Relaxed crystal structures

Ti8W3N12 (C2/m), relaxed in r2SCAN:
{"group": "C2/m", "cell": {"a": 5.091, "b": 8.813, "c": 20.292, "beta": 94.8}, "sites": [["Ti", "2a", 0, 0, 0], ["N", "4i", 0.7003, 0, 0.0641], ["N", "8j", 0.6818, 0.3395, 0.0641], ["W", "4i", 0.3784, 0, 0.1244], ["W", "8j", 0.3731, 0.3316, 0.1244], ["N", "4i", 0.7321, 0, 0.1902], ["N", "8j", 0.7291, 0.3343, 0.1902], ["Ti", "4i", 0.0862, 0, 0.2585], ["Ti", "8j", 0.0863, 0.3334, 0.2586], ["N", "4i", 0.4386, 0, 0.3157], ["N", "8j", 0.4385, 0.3333, 0.3157], ["Ti", "4i", 0.7924, 0, 0.3767], ["Ti", "8j", 0.7922, 0.3334, 0.3766], ["N", "4i", 0.1464, 0, 0.439], ["N", "8j", 0.1464, 0.3333, 0.4389], ["Ti", "2d", 0, 0.5, 0.5], ["Ti", "4h", 0, 0.1667, 0.5]]}

Ti8Mo3N12 (C2/m), relaxed in r2SCAN:
{"group": "C2/m", "cell": {"a": 5.092, "b": 8.816, "c": 20.243, "beta": 94.8}, "sites": [["Ti", "2a", 0, 0, 0], ["N", "4i", 0.7014, 0, 0.064], ["N", "8j", 0.6812, 0.3401, 0.064], ["Mo", "4i", 0.3774, 0, 0.1245], ["Mo", "8j", 0.3736, 0.3321, 0.1245], ["N", "4i", 0.7317, 0, 0.1904], ["N", "8j", 0.7294, 0.3341, 0.1904], ["Ti", "4i", 0.0861, 0, 0.2577], ["Ti", "8j", 0.0862, 0.3333, 0.2579], ["N", "4i", 0.4385, 0, 0.3153], ["N", "8j", 0.4384, 0.3333, 0.3153], ["Ti", "4i", 0.7923, 0, 0.3764], ["Ti", "8j", 0.792, 0.3334, 0.3764], ["N", "4i", 0.1464, 0, 0.4388], ["N", "8j", 0.1463, 0.3333, 0.4388], ["Ti", "2d", 0, 0.5, 0.5], ["Ti", "4h", 0, 0.1667, 0.5]]}

Ti21Mo7N30 (P-31m), relaxed in r2SCAN:
{"group": "P-31m", "cell": {"a": 5.114, "c": 25.022}, "sites": [["Mo", "1a", 0, 0, 0], ["N", "6k", 0.3239, 0, 0.0504], ["Mo", "6k", 0.6627, 0, 0.0993], ["N", "6k", 0.332, 0, 0.1525], ["Ti", "2e", 0, 0, 0.2067], ["Ti", "4h", "1/3", "2/3", 0.2071], ["N", "6k", 0.6667, 0, 0.253], ["Ti", "6k", 0.3331, 0, 0.3019], ["N", "2e", 0, 0, 0.3522], ["N", "4h", "1/3", "2/3", 0.3522], ["Ti", "6k", 0.6666, 0, 0.4018], ["N", "6k", 0.3333, 0, 0.4506], ["Ti", "1b", 0, 0, 0.5], ["Ti", "2d", "1/3", "2/3", 0.5]]}

Ti21WMo6N30 (P-31m), relaxed in r2SCAN:
{"group": "P-31m", "cell": {"a": 5.114, "c": 24.985}, "sites": [["W", "1a", 0, 0, 0], ["N", "6k", 0.3209, 0, 0.0491], ["Mo", "6k", 0.6608, 0, 0.0988], ["N", "6k", 0.3312, 0, 0.1519], ["Ti", "2e", 0, 0, 0.2061], ["Ti", "4h", "1/3", "2/3", 0.2068], ["N", "6k", 0.6669, 0, 0.2527], ["Ti", "6k", 0.3329, 0, 0.3016], ["N", "2e", 0, 0, 0.352], ["N", "4h", "1/3", "2/3", 0.3519], ["Ti", "6k", 0.6667, 0, 0.4017], ["N", "6k", 0.3333, 0, 0.4505], ["Ti", "1b", 0, 0, 0.5], ["Ti", "2d", "1/3", "2/3", 0.5]]}

Ti30WMo6N39 (P-31m), relaxed in r2SCAN:
{"group": "P-31m", "cell": {"a": 5.133, "c": 32.296}, "sites": [["W", "1a", 0, 0, 0], ["N", "6k", 0.3201, 0, 0.038], ["Mo", "6k", 0.6609, 0, 0.0764], ["N", "6k", 0.3312, 0, 0.1173], ["Ti", "2e", 0, 0, 0.1592], ["Ti", "4h", "1/3", "2/3", 0.1598], ["N", "6k", 0.6668, 0, 0.195], ["Ti", "6k", 0.3329, 0, 0.2326], ["N", "2e", 0, 0, 0.2716], ["N", "4h", "1/3", "2/3", 0.2716], ["Ti", "6k", 0.667, 0, 0.3103], ["N", "6k", 0.3331, 0, 0.3476], ["Ti", "2e", 0, 0, 0.3855], ["Ti", "4h", "1/3", "2/3", 0.3853], ["N", "6k", 0.6668, 0, 0.4239], ["Ti", "6k", 0.3341, 0, 0.4623], ["N", "1b", 0, 0, 0.5], ["N", "2d", "1/3", "2/3", 0.5]]}

Ti30W7N39 (P-31m), relaxed in r2SCAN:
{"group": "P-31m", "cell": {"a": 5.127, "c": 32.395}, "sites": [["W", "1a", 0, 0, 0], ["N", "6k", 0.3226, 0, 0.0382], ["W", "6k", 0.6616, 0, 0.0765], ["N", "6k", 0.331, 0, 0.1169], ["Ti", "2e", 0, 0, 0.1606], ["Ti", "4h", "1/3", "2/3", 0.161], ["N", "6k", 0.6667, 0, 0.1958], ["Ti", "6k", 0.3332, 0, 0.2332], ["N", "2e", 0, 0, 0.2721], ["N", "4h", "1/3", "2/3", 0.2722], ["Ti", "6k", 0.6671, 0, 0.3107], ["N", "6k", 0.333, 0, 0.348], ["Ti", "2e", 0, 0, 0.3859], ["Ti", "4h", "1/3", "2/3", 0.3856], ["N", "6k", 0.6669, 0, 0.4241], ["Ti", "6k", 0.3344, 0, 0.4624], ["N", "1b", 0, 0, 0.5], ["N", "2d", "1/3", "2/3", 0.5]]}

Ti30Nb6WN39 (P-31m), relaxed in r2SCAN:
{"group": "P-31m", "cell": {"a": 5.188, "c": 32.126}, "sites": [["W", "1a", 0, 0, 0], ["N", "6k", 0.3133, 0, 0.0386], ["Nb", "6k", 0.6559, 0, 0.0769], ["N", "6k", 0.3311, 0, 0.1206], ["Ti", "2e", 0, 0, 0.156], ["Ti", "4h", "1/3", "2/3", 0.159], ["N", "6k", 0.6678, 0, 0.1954], ["Ti", "6k", 0.3309, 0, 0.234], ["N", "2e", 0, 0, 0.2723], ["N", "4h", "1/3", "2/3", 0.2719], ["Ti", "6k", 0.6665, 0, 0.3099], ["N", "6k", 0.3338, 0, 0.3479], ["Ti", "2e", 0, 0, 0.3859], ["Ti", "4h", "1/3", "2/3", 0.3861], ["N", "6k", 0.6667, 0, 0.424], ["Ti", "6k", 0.3331, 0, 0.4621], ["N", "1b", 0, 0, 0.5], ["N", "2d", "1/3", "2/3", 0.5]]}

Ti30WMo6N39 (P-31m), relaxed in PBEsol:
{"group": "P-31m", "cell": {"a": 5.099, "c": 32.085}, "sites": [["W", "1a", 0, 0, 0], ["N", "6k", 0.3235, 0, 0.0379], ["Mo", "6k", 0.6613, 0, 0.0764], ["N", "6k", 0.3311, 0, 0.1171], ["Ti", "2e", 0, 0, 0.1593], ["Ti", "4h", "1/3", "2/3", 0.1597], ["N", "6k", 0.6667, 0, 0.195], ["Ti", "6k", 0.3329, 0, 0.2326], ["N", "2e", 0, 0, 0.2715], ["N", "4h", "1/3", "2/3", 0.2716], ["Ti", "6k", 0.6668, 0, 0.3102], ["N", "6k", 0.3332, 0, 0.3476], ["Ti", "2e", 0, 0, 0.3854], ["Ti", "4h", "1/3", "2/3", 0.3853], ["N", "6k", 0.6668, 0, 0.4239], ["Ti", "6k", 0.3337, 0, 0.4623], ["N", "1b", 0, 0, 0.5], ["N", "2d", "1/3", "2/3", 0.5]]}

Ti30WMo6N39 (P3), relaxed in r2SCAN:
{"group": "P3", "cell": {"a": 5.15, "c": 32.18}, "sites": [["W", "1a", 0, 0, -0.0069], ["Ti", "1b", "1/3", "2/3", -0.0011], ["N", "3d", 0.3118, -0.0133, 0.0379], ["Mo", "3d", 0.6668, 0.008, 0.0779], ["N", "3d", 0.3201, -0.0133, 0.1167], ["Ti", "1a", 0, 0, 0.1594], ["Ti", "1b", "1/3", "2/3", 0.1595], ["N", "3d", 0.6666, -0.0103, 0.1946], ["Ti", "3d", 0.3485, 0.0154, 0.2311], ["N", "1a", 0, 0, 0.2702], ["N", "1b", "1/3", "2/3", 0.2701], ["N", "1c", "2/3", "1/3", 0.2709], ["Ti", "3d", 0.6665, 0.0048, 0.3078], ["N", "3d", 0.3328, -0.0007, 0.346], ["Ti", "1a", 0, 0, 0.3838], ["Ti", "1b", "1/3", "2/3", 0.384], ["Ti", "1c", "2/3", "1/3", 0.3849], ["N", "3d", 0.6666, -0.0006, 0.4224], ["Ti", "3d", 0.3322, -0.0007, 0.4605], ["N", "1a", 0, 0, 0.4985], ["N", "1b", "1/3", "2/3", 0.4985], ["N", "1c", "2/3", "1/3", 0.4985], ["Ti", "3d", 0.6668, -0.0004, 0.5365], ["N", "3d", 0.3332, -0.0001, 0.5748], ["Ti", "1a", 0, 0, 0.6132], ["Ti", "1b", "1/3", "2/3", 0.6131], ["Ti", "1c", "2/3", "1/3", 0.6128], ["N", "3d", 0.6671, 0.0002, 0.651], ["Ti", "3d", 0.3349, 0.0007, 0.6889], ["N", "1a", 0, 0, 0.7272], ["N", "1b", "1/3", "2/3", 0.7269], ["N", "1c", "2/3", "1/3", 0.727], ["Ti", "3d", 0.6618, 0.0002, 0.7657], ["N", "3d", 0.335, -0.0001, 0.8036], ["Ti", "1a", 0, 0, 0.8383], ["Ti", "1b", "1/3", "2/3", 0.8426], ["Ti", "1c", "2/3", "1/3", 0.8427], ["N", "3d", 0.673, -0.0014, 0.8784], ["Mo", "3d", 0.306, 0.0061, 0.9247], ["N", "3d", 0.6363, -0.0039, 0.9613]]}

Ti30WMo6N39 (P1), relaxed in r2SCAN:
{"group": "P1", "cell": {"a": 5.153, "b": 5.153, "c": 32.195, "alpha": 88.47, "beta": 93.06, "gamma": 119.99}, "sites": [["W", "1a", 0.9975, -0.0002, 0.9923], ["Ti", "1a", 0.3319, 0.6663, 0.9963], ["N", "1a", 0.323, 0.9844, 0.0378], ["N", "1a", 0.0282, 0.3257, 0.0378], ["N", "1a", 0.6868, 0.6895, 0.0378], ["Mo", "1a", 0.6927, 0.0074, 0.0776], ["Mo", "1a", 0.0184, 0.6591, 0.0776], ["Mo", "1a", 0.3667, 0.3331, 0.0776], ["N", "1a", 0.3586, 0.9864, 0.1165], ["N", "1a", 0.0523, 0.3331, 0.1165], ["N", "1a", 0.7056, 0.6801, 0.1164], ["Ti", "1a", 0.053, 0.0001, 0.1592], ["Ti", "1a", 0.3866, 0.6668, 0.1592], ["N", "1a", 0.7316, 0.9895, 0.1944], ["N", "1a", 0.0756, 0.6774, 0.1944], ["N", "1a", 0.3875, 0.3333, 0.1944], ["Ti", "1a", 0.4261, 0.0156, 0.2309], ["Ti", "1a", 0.0614, 0.3332, 0.2309], ["Ti", "1a", 0.7437, 0.6513, 0.231], ["N", "1a", 0.09, 0, 0.27], ["N", "1a", 0.4235, 0.6668, 0.27], ["N", "1a", 0.757, 0.3334, 0.2707], ["Ti", "1a", 0.7693, 0.0051, 0.3077], ["Ti", "1a", 0.0976, 0.6617, 0.3076], ["Ti", "1a", 0.4408, 0.3334, 0.3076], ["N", "1a", 0.4479, -0.0008, 0.3459], ["N", "1a", 0.1162, 0.3335, 0.3459], ["N", "1a", 0.782, 0.6674, 0.3459], ["Ti", "1a", 0.1281, 0.0001, 0.3839], ["Ti", "1a", 0.4614, 0.6666, 0.3839], ["Ti", "1a", 0.795, 0.3333, 0.3849], ["N", "1a", 0.8075, -0.0007, 0.4224], ["N", "1a", 0.1414, 0.6673, 0.4223], ["N", "1a", 0.4736, 0.3333, 0.4223], ["Ti", "1a", 0.4856, -0.001, 0.4605], ["Ti", "1a", 0.1548, 0.3334, 0.4605], ["Ti", "1a", 0.8203, 0.6674, 0.4605], ["N", "1a", 0.1664, -0.0002, 0.4986], ["N", "1a", 0.4994, 0.6665, 0.4986], ["N", "1a", 0.833, 0.3335, 0.4985], ["Ti", "1a", 0.8456, -0.0005, 0.5364], ["Ti", "1a", 0.1794, 0.667, 0.5367], ["Ti", "1a", 0.5119, 0.3333, 0.5367], ["N", "1a", 0.525, -0.0002, 0.5749], ["N", "1a", 0.1917, 0.3332, 0.5749], ["N", "1a", 0.8583, 0.6665, 0.5749], ["Ti", "1a", 0.2035, 0, 0.6133], ["Ti", "1a", 0.539, 0.6675, 0.6133], ["Ti", "1a", 0.8708, 0.3318, 0.6129], ["N", "1a", 0.8838, 0.0002, 0.6512], ["N", "1a", 0.2169, 0.6662, 0.6512], ["N", "1a", 0.5508, 0.3332, 0.6512], ["Ti", "1a", 0.565, 0.0007, 0.689], ["Ti", "1a", 0.2281, 0.332, 0.689], ["Ti", "1a", 0.8963, 0.6668, 0.689], ["N", "1a", 0.2429, -0.0002, 0.7273], ["N", "1a", 0.5755, 0.6662, 0.7273], ["N", "1a", 0.9094, 0.3335, 0.7275], ["Ti", "1a", 0.9223, -0.0004, 0.7664], ["Ti", "1a", 0.2558, 0.6667, 0.7659], ["Ti", "1a", 0.5884, 0.3332, 0.766], ["N", "1a", 0.6011, -0.0005, 0.8036], ["N", "1a", 0.2682, 0.3331, 0.8036], ["N", "1a", 0.9346, 0.6666, 0.8036], ["Ti", "1a", 0.2846, -0.0002, 0.8411], ["Ti", "1a", 0.6098, 0.6621, 0.8411], ["Ti", "1a", 0.9469, 0.3367, 0.841], ["N", "1a", 0.9599, -0.0003, 0.8793], ["N", "1a", 0.2942, 0.6665, 0.8821], ["N", "1a", 0.6272, 0.3331, 0.8812], ["Mo", "1a", 0.2793, 0.0052, 0.9255], ["Mo", "1a", 0.9696, 0.2983, 0.9254], ["Mo", "1a", 0.6765, 0.6958, 0.9254], ["N", "1a", 0.6304, 1.0019, 0.9626], ["N", "1a", 0.9854, 0.6404, 0.9626], ["N", "1a", 0.347, 0.357, 0.9626]]}

Ti30WMo6N39 (C2/m), relaxed in r2SCAN:
{"group": "C2/m", "cell": {"a": 5.165, "b": 8.94, "c": 32.142, "beta": 93.1}, "sites": [["W", "2a", 0, 0, 0], ["N", "4i", 0.694, 0, 0.0372], ["N", "8j", 0.6718, 0.3406, 0.0372], ["Mo", "4i", 0.3926, 0, 0.0731], ["Mo", "8j", 0.3407, 0.316, 0.073], ["N", "4i", 0.0393, 0, 0.1169], ["N", "8j", 0.0396, 0.3334, 0.1176], ["Ti", "4i", 0.3811, 0, 0.1575], ["Ti", "8j", 0.3887, 0.3358, 0.1575], ["N", "4i", 0.7316, 0, 0.1949], ["N", "8j", 0.7322, 0.3332, 0.1949], ["Ti", "4i", 0.0779, 0, 0.2326], ["Ti", "8j", 0.0778, 0.3334, 0.2322], ["N", "4i", 0.4238, 0, 0.271], ["N", "8j", 0.4242, 0.3335, 0.271], ["Ti", "4i", 0.77, 0, 0.3097], ["Ti", "8j", 0.7707, 0.3332, 0.3097], ["N", "4i", 0.1161, 0, 0.3472], ["N", "8j", 0.1162, 0.3334, 0.3475], ["Ti", "4i", 0.4609, 0, 0.3852], ["Ti", "8j", 0.4624, 0.3339, 0.3851], ["N", "4i", 0.8081, 0, 0.4237], ["N", "8j", 0.808, 0.3334, 0.4237], ["Ti", "4i", 0.1545, 0, 0.4625], ["Ti", "8j", 0.1541, 0.333, 0.4621], ["N", "2d", 0, 0.5, 0.5], ["N", "4h", 0, 0.1669, 0.5]]}
